Relaxed structures: P63/mmc Co(0001) on Fm-3m PbSe(111)

6 cells of Co(0001) on 2 of PbSe(111), with [1-100] along [1-10]; the film is strained by +1.7% and +1.7% in the plane and −1.9% along its normal. The learned potential PET-MAD placed the film on the substrate, for up to three pairs of terminations. DFT then relaxed up to 6 Å on each side of the interface, with the rest of the substrate held and the rest of the film rigid, and the same atoms of each slab alone.

The strained slab of P63/mmc Co(0001) alone (Co36), relaxed in r2SCAN+rVV10:
36
Lattice="-2.1726 3.763 0 -6.5178 -3.763 0 0 0 23.04" pbc="T T F"
Co -7.133 -2.378 6.628
Co -4.96 -1.123 6.628
Co -7.133 0.131 6.628
Co -2.788 0.131 6.628
Co -4.96 1.385 6.628
Co -2.788 2.64 6.628
Co -6.411 -3.628 8.521
Co -4.238 -2.374 8.521
Co -6.411 -1.119 8.521
Co -2.066 -1.119 8.521
Co -4.238 0.135 8.521
Co -2.066 1.389 8.521
Co -7.136 -2.373 10.559
Co -4.963 -1.118 10.559
Co -7.136 0.136 10.559
Co -2.791 0.136 10.559
Co -4.963 1.39 10.559
Co -2.791 2.645 10.559
Co -6.412 -3.626 12.502
Co -4.239 -2.372 12.502
Co -6.412 -1.117 12.502
Co -2.067 -1.117 12.502
Co -4.239 0.137 12.502
Co -2.067 1.391 12.502
Co -7.136 -2.372 14.465
Co -4.964 -1.117 14.465
Co -7.136 0.137 14.465
Co -2.791 0.137 14.465
Co -4.964 1.391 14.465
Co -2.791 2.646 14.465
Co -6.412 -3.626 16.429
Co -4.239 -2.372 16.429
Co -6.412 -1.117 16.429
Co -2.067 -1.117 16.429
Co -4.239 0.137 16.429
Co -2.067 1.391 16.429
